Relaxed point defects in Bi2MgO4 (C2/m)

Each is one defect in a periodic cell, named by the atoms that it adds and removes. Nearby atoms may have rearranged, and its site needn't be the most stable one. Unless it was free, the lattice is the bulk crystal's, which may come from another functional.

In in place of one Bi atom (Bi15InMg8O32, charge -2), loosely relaxed in r2SCAN:
56
Lattice="-4.5995 6.73 -4.8739 -4.5995 -6.73 -4.8739 -8.3747 0 4.7161" pbc="T T T"
O -11.341 -0.01 -7.593
O -8.933 -1.687 -7.303
Mg -6.915 -1.584 -7.259
Mg -6.916 1.587 -7.267
O -8.933 1.693 -7.309
Bi -9.292 -3.253 -5.874
O -7.105 -3.305 -5.923
In -9.565 0.004 -5.88
Bi -9.291 3.258 -5.87
O -7.106 3.312 -5.921
O -7.033 0.008 -5.807
Bi -6.453 -1.673 -4.069
Bi -12.807 -0.004 -4.089
Bi -6.454 1.658 -4.079
Bi -6.385 -5.032 -4.011
O -15.061 -0.004 -4.018
Bi -6.383 5.017 -4.014
O -8.561 -5.079 -3.921
O -8.556 -1.793 -3.855
O -8.554 1.783 -3.853
O -8.56 5.059 -3.928
O -13.229 -1.709 -2.707
Mg -8.842 -0.004 -2.666
O -6.788 -0.004 -2.655
O -13.23 1.704 -2.706
O -6.727 -3.418 -2.59
O -6.724 3.412 -2.588
Mg -8.765 -3.402 -2.539
Mg -8.763 3.393 -2.537
O -10.804 -3.376 -2.372
Mg -2.302 -1.713 -2.409
O -10.86 0.002 -2.366
Mg -2.301 1.714 -2.408
O -10.805 3.378 -2.369
O -4.32 -1.694 -2.317
O -4.319 1.698 -2.318
O -8.971 -5.049 -1.077
O -9.009 -1.655 -1.065
O -2.494 0.004 -1.058
O -9.009 1.665 -1.061
O -8.973 5.055 -1.077
Bi -11.122 -5.059 -0.964
Bi -11.16 -1.696 -0.981
Bi -11.162 1.699 -0.978
Bi -11.126 5.065 -0.963
Bi -4.643 0.002 -0.945
Bi -8.329 -0.006 0.727
O -10.443 -3.368 0.826
Bi -8.281 -3.37 0.789
O -10.475 -0.008 0.841
O -10.441 3.355 0.827
Bi -8.28 3.362 0.787
O -8.649 -1.682 2.155
O -8.649 1.675 2.154
Mg -4.167 -0.007 2.322
O -6.195 -0.001 2.497

In in place of one Bi atom (Bi15InMg8O32), loosely relaxed in r2SCAN:
56
Lattice="-4.5995 6.73 -4.8739 -4.5995 -6.73 -4.8739 -8.3747 0 4.7161" pbc="T T T"
Mg -13.415 0 -7.35
O -11.344 -0.001 -7.334
O -8.952 -1.661 -7.135
O -8.953 1.665 -7.133
O -7.118 -3.356 -5.86
O -6.847 0.004 -5.889
O -7.118 3.366 -5.856
Bi -9.278 -3.34 -5.797
In -8.96 0.001 -5.801
Bi -9.278 3.345 -5.793
O -8.656 -1.513 -4.126
Bi -12.9 -0.004 -4.1
O -8.655 1.508 -4.128
Bi -6.426 -1.669 -4.046
O -15.068 -0.006 -4.003
Bi -6.427 1.663 -4.046
O -8.585 -5.092 -3.879
Bi -6.421 -5.065 -3.899
O -8.585 5.084 -3.878
Bi -6.423 5.058 -3.902
O -13.221 -1.709 -2.731
O -6.797 -0.002 -2.654
O -13.221 1.704 -2.731
O -6.843 -3.33 -2.623
Mg -15.251 -1.694 -2.588
Mg -8.846 0.001 -2.573
Mg -15.252 1.694 -2.588
O -6.842 3.327 -2.623
Mg -8.843 -3.444 -2.461
Mg -8.841 3.449 -2.457
O -10.866 -3.392 -2.4
Mg -2.311 -1.684 -2.405
O -10.884 0.002 -2.402
Mg -2.31 1.683 -2.404
O -10.864 3.395 -2.399
O -4.344 -1.686 -2.317
O -4.343 1.689 -2.318
O -9.037 -1.691 -1.167
O -9.035 1.694 -1.166
O -9.045 -5.045 -1.063
O -9.044 5.052 -1.064
Bi -11.206 -5.05 -0.987
Bi -11.185 -1.683 -1.014
O -2.514 0.004 -1.002
Bi -11.183 1.69 -1.013
Bi -11.205 5.057 -0.986
Bi -4.666 0.002 -0.925
Bi -8.305 -3.356 0.774
O -10.473 -0.006 0.836
Bi -8.32 -0.005 0.764
Bi -8.303 3.348 0.775
O -10.467 -3.362 0.874
O -10.466 3.352 0.873
O -8.652 -1.67 2.163
O -8.652 1.663 2.162
O -6.26 0.002 2.505

In in place of one Bi atom (Bi15InMg8O32, charge +2), loosely relaxed in r2SCAN:
56
Lattice="-4.5995 6.73 -4.8739 -4.5995 -6.73 -4.8739 -8.3747 0 4.7161" pbc="T T T"
O -11.27 0.041 -7.444
O -8.886 1.877 -7.408
Mg -13.324 0.051 -7.263
Mg -6.876 1.883 -7.266
O -8.85 -1.802 -7.119
In -9.388 0.056 -6.502
Bi -9.356 3.346 -5.93
O -7.158 3.534 -5.899
O -7.092 -3.452 -5.842
Bi -9.213 -3.268 -5.556
O -7.402 0.512 -5.384
O -8.694 0.926 -4.656
Bi -6.5 4.959 -4.219
Bi -6.396 -5.032 -4.126
Bi -6.383 -1.661 -3.958
Bi -12.975 -0.018 -3.973
O -8.539 -5.068 -3.899
O -8.534 -1.863 -3.883
O -8.576 5.167 -3.861
Bi -5.886 1.662 -3.782
O -15.109 -0.024 -3.707
O -6.882 3.238 -2.832
Mg -15.274 -1.96 -2.719
Mg -8.829 -0.097 -2.674
O -6.781 0.073 -2.66
O -6.672 -3.368 -2.632
O -13.261 -1.791 -2.636
O -13.237 1.754 -2.625
O -10.853 -0.041 -2.465
O -10.807 -3.395 -2.39
Mg -8.737 -3.393 -2.408
O -10.8 3.46 -2.446
Mg -8.782 3.583 -2.368
O -4.442 -1.633 -2.299
O -4.348 1.658 -2.204
O -8.978 1.695 -1.342
O -8.981 -1.665 -1.104
Bi -11.087 1.704 -1.086
Bi -11.213 5.091 -1.079
Bi -11.168 -5.03 -0.993
O -8.997 -5.04 -1.025
Bi -11.144 -1.676 -1.019
O -2.554 -0.034 -0.989
O -9.022 5.114 -1.011
Bi -4.698 -0.01 -0.739
Bi -8.304 -0.011 0.735
Bi -8.277 -3.358 0.809
O -10.464 0.014 0.836
O -10.431 3.237 0.839
O -10.439 -3.303 0.869
Bi -8.246 3.32 0.857
Mg -10.722 -1.634 2.213
O -8.63 -1.632 2.171
Mg -10.682 1.62 2.248
O -8.626 1.642 2.202
O -6.19 0.032 2.481

In in place of one Bi atom (Bi15InMg8O32, charge -1, atomic moments summing to 0.7 μB), loosely relaxed in r2SCAN:
56
Lattice="-4.5995 6.73 -4.8739 -4.5995 -6.73 -4.8739 -8.3747 0 4.7161" pbc="T T T"
O -11.295 -0.006 -7.471
Mg -13.355 -0.006 -7.392
O -8.923 -1.71 -7.253
Mg -6.889 -1.645 -7.299
Mg -6.89 1.643 -7.299
O -8.924 1.71 -7.253
Bi -9.27 -3.317 -5.858
O -7.095 -3.347 -5.901
In -9.273 0.001 -5.931
O -7.05 0.004 -5.864
Bi -9.271 3.321 -5.856
O -7.097 3.35 -5.899
Bi -6.444 -1.672 -4.069
Bi -12.848 -0.007 -4.092
Bi -6.45 1.656 -4.073
Bi -6.382 -5.048 -3.986
O -15.042 -0.01 -4.018
Bi -6.384 5.033 -3.988
O -8.546 -5.089 -3.91
O -8.589 -1.726 -3.943
O -8.593 1.705 -3.946
O -8.547 5.073 -3.914
O -13.22 -1.701 -2.719
O -6.787 -0.006 -2.659
O -13.223 1.69 -2.72
O -6.746 -3.375 -2.619
Mg -8.832 -0.003 -2.619
O -6.75 3.364 -2.62
Mg -8.779 -3.38 -2.541
Mg -8.782 3.37 -2.543
O -10.812 -3.374 -2.395
O -10.855 -0.001 -2.384
O -10.814 3.371 -2.394
O -4.307 -1.679 -2.331
O -4.308 1.68 -2.334
O -8.984 -5.044 -1.083
O -9.007 -1.67 -1.101
O -9.007 1.672 -1.1
O -8.983 5.045 -1.085
Bi -11.14 -5.054 -1.004
Bi -11.158 -1.693 -0.994
O -2.48 0.004 -1.033
Bi -11.16 1.694 -0.994
Bi -11.14 5.056 -1.003
Bi -4.631 0.003 -0.94
Bi -8.307 -0.007 0.728
O -10.442 -3.365 0.841
Bi -8.285 -3.374 0.768
O -10.456 -0.009 0.837
O -10.44 3.351 0.84
Bi -8.284 3.362 0.766
O -8.624 -1.681 2.143
O -8.624 1.671 2.143
Mg -10.655 -1.695 2.296
Mg -10.655 1.694 2.297
O -6.194 -0.001 2.48

In in place of one Bi atom (Bi15InMg8O32, charge +1, atomic moments summing to 0.6 μB), loosely relaxed in r2SCAN:
56
Lattice="-4.5995 6.73 -4.8739 -4.5995 -6.73 -4.8739 -8.3747 0 4.7161" pbc="T T T"
O -11.334 0.012 -7.587
O -8.949 1.715 -7.305
Mg -6.919 1.744 -7.239
O -8.892 -1.668 -7.109
In -9.69 0.03 -6.152
O -7.102 -3.387 -5.89
Bi -9.316 3.282 -5.9
O -7.139 3.48 -5.914
Bi -9.217 -3.201 -5.604
O -7.222 0.377 -5.489
O -8.28 1.028 -4.6
Bi -6.48 4.971 -4.191
Bi -6.377 -5.04 -4.099
Bi -6.351 -1.684 -3.961
Bi -12.934 -0.016 -4.033
O -8.542 -5.051 -3.917
O -8.507 -1.851 -3.867
O -8.592 5.14 -3.899
O -15.093 -0.019 -3.843
Bi -6 1.679 -3.769
Mg -15.321 -1.866 -2.717
Mg -8.771 -0.119 -2.656
O -6.866 3.317 -2.731
O -6.666 -3.393 -2.613
O -13.279 -1.756 -2.648
O -6.718 0.015 -2.603
O -13.244 1.725 -2.646
Mg -8.765 -6.668 -2.458
Mg -2.357 -1.668 -2.479
O -10.808 -0.043 -2.474
Mg -2.337 1.657 -2.463
O -10.814 -3.387 -2.384
Mg -8.738 -3.408 -2.448
O -10.808 3.477 -2.446
Mg -8.789 3.621 -2.38
O -4.425 -1.682 -2.286
O -4.376 1.678 -2.244
O -8.971 1.717 -1.377
O -8.976 -1.68 -1.092
Bi -11.081 1.709 -1.108
Bi -11.158 -5.024 -0.959
O -8.992 -5.044 -1.045
Bi -11.134 -1.662 -1.023
O -2.545 -0.025 -1.016
Bi -11.211 5.105 -1.048
O -9.021 5.14 -1.036
Bi -4.69 -0.009 -0.785
Bi -8.298 -3.369 0.809
O -10.476 0.021 0.827
Bi -8.315 -0.008 0.764
O -10.453 3.291 0.825
O -10.469 -3.349 0.866
Bi -8.262 3.339 0.873
O -8.657 -1.638 2.167
O -8.661 1.661 2.2
O -6.227 0.04 2.479

In in place of one Bi atom (Bi15InMg8O32, charge +2), loosely relaxed in HSE06:
56
Lattice="-4.5995 6.73 -4.8739 -4.5995 -6.73 -4.8739 -8.3747 0 4.7161" pbc="T T T"
O -11.254 0.054 -7.443
O -8.878 1.878 -7.406
Mg -13.312 0.05 -7.261
Mg -6.871 1.884 -7.263
O -8.843 -1.783 -7.093
In -9.384 0.069 -6.521
Bi -9.347 3.347 -5.945
O -7.163 3.55 -5.896
O -7.102 -3.456 -5.838
Bi -9.203 -3.264 -5.555
O -7.419 0.53 -5.364
O -8.714 0.896 -4.681
Bi -6.515 4.95 -4.231
Bi -6.407 -5.035 -4.12
Bi -12.987 -0.019 -3.966
O -8.532 -5.071 -3.902
O -8.527 -1.877 -3.882
Bi -6.393 -1.665 -3.948
O -8.568 5.173 -3.862
Bi -5.882 1.639 -3.78
O -15.102 -0.025 -3.7
O -6.893 3.219 -2.871
Mg -15.273 -1.957 -2.72
Mg -8.837 -0.094 -2.68
O -6.786 0.068 -2.67
O -6.662 -3.371 -2.636
O -13.257 -1.793 -2.645
O -13.233 1.754 -2.637
O -10.86 -0.041 -2.452
O -10.806 -3.395 -2.376
Mg -8.732 -3.395 -2.404
O -10.807 3.462 -2.433
Mg -8.785 3.577 -2.369
O -4.449 -1.632 -2.293
O -4.361 1.654 -2.204
O -8.986 1.696 -1.347
O -8.989 -1.663 -1.102
Bi -11.078 1.704 -1.091
Bi -11.195 5.095 -1.083
Bi -11.152 -5.027 -1
O -8.999 -5.039 -1.016
Bi -11.132 -1.675 -1.023
O -2.561 -0.035 -0.983
O -9.024 5.111 -1.011
Bi -4.686 -0.008 -0.747
Bi -8.314 -0.012 0.746
Bi -8.289 -3.355 0.816
O -10.457 0.017 0.837
O -10.424 3.239 0.84
O -10.43 -3.302 0.871
Bi -8.259 3.319 0.865
Mg -10.724 -1.631 2.208
O -8.625 -1.63 2.163
Mg -10.686 1.624 2.249
O -8.625 1.643 2.193
O -6.185 0.035 2.495

In in place of one Bi atom (Bi15InMg8O32, charge +1, atomic moments summing to 0.6 μB), loosely relaxed in HSE06:
56
Lattice="-4.5995 6.73 -4.8739 -4.5995 -6.73 -4.8739 -8.3747 0 4.7161" pbc="T T T"
O -11.329 0.018 -7.575
O -8.937 1.73 -7.307
Mg -6.907 1.741 -7.231
O -8.888 -1.684 -7.125
In -9.649 0.029 -6.18
O -7.112 -3.395 -5.889
Bi -9.302 3.29 -5.912
O -7.142 3.491 -5.909
Bi -9.211 -3.202 -5.622
O -7.246 0.379 -5.49
O -8.243 1.051 -4.591
Bi -6.5 4.985 -4.178
Bi -6.396 -5.04 -4.089
Bi -6.364 -1.685 -3.951
Bi -12.939 -0.019 -4.034
O -8.54 -5.046 -3.918
O -8.501 -1.848 -3.871
O -8.592 5.139 -3.9
O -15.079 -0.02 -3.841
Bi -6.023 1.678 -3.762
Mg -15.314 -1.874 -2.722
O -13.272 -1.754 -2.663
Mg -8.78 -0.117 -2.65
O -13.235 1.716 -2.662
O -6.87 3.321 -2.739
O -6.666 -3.393 -2.62
O -6.723 0.009 -2.608
Mg -8.765 -6.668 -2.46
Mg -2.354 -1.67 -2.479
O -10.815 -0.043 -2.456
Mg -2.34 1.657 -2.465
O -10.818 -3.388 -2.369
Mg -8.739 -3.406 -2.445
O -10.818 3.47 -2.428
Mg -8.794 3.615 -2.372
O -4.427 -1.678 -2.284
O -4.384 1.679 -2.241
O -8.981 1.711 -1.374
O -8.986 -1.68 -1.086
Bi -11.077 1.703 -1.11
Bi -11.147 -5.023 -0.956
O -9.002 -5.045 -1.04
Bi -11.128 -1.666 -1.028
O -2.558 -0.025 -1.016
Bi -11.198 5.104 -1.049
O -9.034 5.141 -1.035
Bi -4.682 -0.006 -0.802
Bi -8.311 -3.371 0.815
O -10.466 0.02 0.827
Bi -8.324 -0.009 0.775
O -10.439 3.286 0.818
O -10.456 -3.349 0.862
Bi -8.272 3.337 0.876
O -8.652 -1.642 2.156
O -8.659 1.663 2.187
O -6.229 0.041 2.496

In in place of one Bi atom (Bi15InMg8O32), relaxed in HSE06:
56
Lattice="-4.5995 6.73 -4.8739 -4.5995 -6.73 -4.8739 -8.3747 0 4.7161" pbc="T T T"
Mg -13.422 0 -7.353
O -11.358 -0.001 -7.365
O -8.953 -1.66 -7.126
O -8.953 1.665 -7.124
O -7.128 -3.354 -5.857
O -6.826 0.004 -5.884
O -7.128 3.365 -5.853
Bi -9.266 -3.334 -5.803
In -8.933 0.001 -5.801
Bi -9.266 3.34 -5.8
O -8.636 -1.506 -4.14
Bi -12.917 -0.004 -4.088
O -8.636 1.497 -4.141
Bi -6.433 -1.673 -4.043
O -15.063 -0.007 -4.005
Bi -6.432 1.664 -4.044
O -8.582 -5.092 -3.881
Bi -6.442 -5.072 -3.897
O -8.583 5.082 -3.881
Bi -6.443 5.064 -3.9
O -13.218 -1.71 -2.737
O -6.793 -0.002 -2.675
O -13.218 1.705 -2.737
O -6.847 -3.335 -2.642
Mg -15.249 -1.694 -2.586
Mg -8.841 0 -2.574
Mg -15.249 1.693 -2.586
O -6.846 3.331 -2.641
Mg -8.843 -3.453 -2.453
O -10.865 -3.395 -2.386
Mg -2.311 -1.684 -2.404
O -10.88 0.002 -2.394
Mg -2.31 1.684 -2.403
O -10.862 3.397 -2.384
Mg -8.841 3.458 -2.449
O -4.344 -1.689 -2.303
O -4.343 1.692 -2.304
O -9.047 -1.693 -1.167
O -9.045 1.698 -1.166
O -9.056 -5.048 -1.051
O -9.056 5.058 -1.052
Bi -11.198 -5.05 -0.987
Bi -11.172 -1.681 -1.021
O -2.526 0.005 -1.002
Bi -11.17 1.689 -1.021
Bi -11.198 5.058 -0.986
Bi -4.656 0.004 -0.933
Bi -8.317 -3.358 0.784
O -10.466 -0.007 0.831
Bi -8.334 -0.005 0.774
Bi -8.316 3.348 0.785
O -10.458 -3.363 0.872
O -10.457 3.352 0.871
O -8.652 -1.67 2.151
O -8.651 1.663 2.15
O -6.265 0.002 2.523

In in place of one Bi atom (Bi15InMg8O32, charge -1, atomic moments summing to 0.7 μB), relaxed in HSE06:
56
Lattice="-4.5995 6.73 -4.8739 -4.5995 -6.73 -4.8739 -8.3747 0 4.7161" pbc="T T T"
O -11.3 -0.007 -7.489
Mg -13.356 -0.006 -7.395
Mg -6.888 -1.644 -7.298
Mg -6.89 1.643 -7.3
O -8.924 -1.708 -7.241
O -8.925 1.71 -7.243
Bi -9.267 -3.316 -5.86
O -7.11 -3.343 -5.9
In -9.261 0.003 -5.938
O -7.055 0.004 -5.858
Bi -9.268 3.32 -5.861
O -7.112 3.348 -5.898
Bi -6.46 -1.676 -4.063
Bi -12.857 -0.006 -4.088
Bi -6.46 1.659 -4.068
Bi -6.397 -5.052 -3.983
O -15.028 -0.009 -4.02
Bi -6.399 5.033 -3.984
O -8.54 -5.092 -3.917
O -8.58 -1.733 -3.945
O -8.582 1.712 -3.948
O -8.541 5.072 -3.919
O -13.218 -1.7 -2.73
O -6.787 -0.006 -2.68
O -13.22 1.691 -2.729
O -6.747 -3.382 -2.634
Mg -8.83 -0.004 -2.626
O -6.748 3.37 -2.633
Mg -8.78 -3.382 -2.542
Mg -8.779 3.372 -2.54
O -10.812 -3.376 -2.379
Mg -2.284 -1.696 -2.42
O -10.851 0 -2.374
Mg -2.283 1.695 -2.418
O -10.812 3.373 -2.378
O -4.311 -1.684 -2.32
O -4.309 1.684 -2.32
O -8.99 -5.043 -1.077
O -9.01 -1.668 -1.096
O -9.01 1.673 -1.094
O -8.99 5.047 -1.077
Bi -11.127 -5.054 -1.006
Bi -11.142 -1.689 -1
Bi -4.623 0.003 -0.953
O -2.493 0.003 -1.035
Bi -11.141 1.692 -0.998
Bi -11.126 5.056 -1.005
Bi -8.315 -0.008 0.738
O -10.431 -3.366 0.838
Bi -8.294 -3.371 0.774
O -10.445 -0.01 0.833
O -10.43 3.351 0.838
Bi -8.294 3.357 0.773
O -8.626 -1.681 2.136
O -8.626 1.671 2.134
O -6.194 -0.001 2.497

In in place of one Bi atom (Bi15InMg8O32, charge -2), loosely relaxed in HSE06:
56
Lattice="-4.5995 6.73 -4.8739 -4.5995 -6.73 -4.8739 -8.3747 0 4.7161" pbc="T T T"
O -11.344 -0.01 -7.602
O -8.931 -1.689 -7.29
Mg -6.914 -1.579 -7.256
Mg -6.916 1.583 -7.263
O -8.932 1.694 -7.295
Bi -9.289 -3.256 -5.884
O -7.119 -3.303 -5.921
In -9.571 0.004 -5.886
Bi -9.287 3.261 -5.881
O -7.12 3.312 -5.92
O -7.025 0.009 -5.796
Bi -6.468 -1.674 -4.066
Bi -12.821 -0.004 -4.082
Bi -6.47 1.656 -4.076
Bi -6.399 -5.035 -4.011
O -15.044 -0.005 -4.018
Bi -6.397 5.016 -4.014
O -8.553 -5.082 -3.927
O -8.551 -1.801 -3.857
O -8.551 1.79 -3.856
O -8.553 5.061 -3.934
O -13.226 -1.707 -2.717
Mg -8.841 -0.004 -2.675
O -6.788 -0.005 -2.675
O -13.228 1.702 -2.715
O -6.727 -3.424 -2.604
O -6.723 3.419 -2.602
Mg -8.763 -3.407 -2.539
Mg -8.762 3.397 -2.538
O -10.803 -3.377 -2.356
Mg -2.303 -1.713 -2.41
O -10.857 0.003 -2.358
Mg -2.302 1.716 -2.408
O -10.803 3.379 -2.354
O -4.322 -1.694 -2.311
O -4.32 1.698 -2.311
O -8.976 -5.049 -1.069
O -9.012 -1.653 -1.057
O -2.503 0.005 -1.059
O -9.012 1.665 -1.053
O -8.977 5.057 -1.069
Bi -11.109 -5.058 -0.967
Bi -11.141 -1.693 -0.984
Bi -4.631 0.004 -0.957
Bi -11.143 1.701 -0.981
Bi -11.111 5.065 -0.965
Bi -8.339 -0.006 0.733
O -10.434 -3.368 0.822
Bi -8.294 -3.37 0.797
O -10.467 -0.008 0.837
O -10.434 3.353 0.823
Bi -8.295 3.359 0.795
O -8.648 -1.683 2.145
O -8.649 1.676 2.144
Mg -4.169 -0.007 2.321
O -6.194 -0.001 2.515
